Relaxed structures from a DFT study of gaseous PbCl4; name: lead tetrachloride

They can include metastable forms and fragments. An ion may have rearranged or come apart. Learned potentials proposed many of the starting structures.

The neutral form of PbCl4 (4 Cl and 1 Pb atoms, singlet), relaxed in ωB97X-D3(BJ):
5
pbc="F F F"
Pb -0.001 -0.002 0
Cl 0.562 -2.285 0.125
Cl 0.099 0.711 -2.241
Cl 1.52 1.256 1.282
Cl -2.18 0.321 0.833

The cation of PbCl4 (4 Cl and 1 Pb atoms, charge +1, doublet), relaxed in ωB97X-D3(BJ):
5
pbc="F F F"
Pb 0.315 -0.151 0.21
Cl 0.606 -2.431 0.14
Cl -0.487 0.748 -1.926
Cl 1.621 1.354 1.356
Cl -2.055 0.48 0.22

The anion of PbCl4 (4 Cl and 1 Pb atoms, charge -1, doublet), relaxed in ωB97X-D3(BJ):
5
pbc="F F F"
Pb 0.001 0.002 0.002
Cl 0.597 -2.462 0.117
Cl 0.105 0.776 -2.412
Cl 1.645 1.35 1.391
Cl -2.348 0.334 0.901
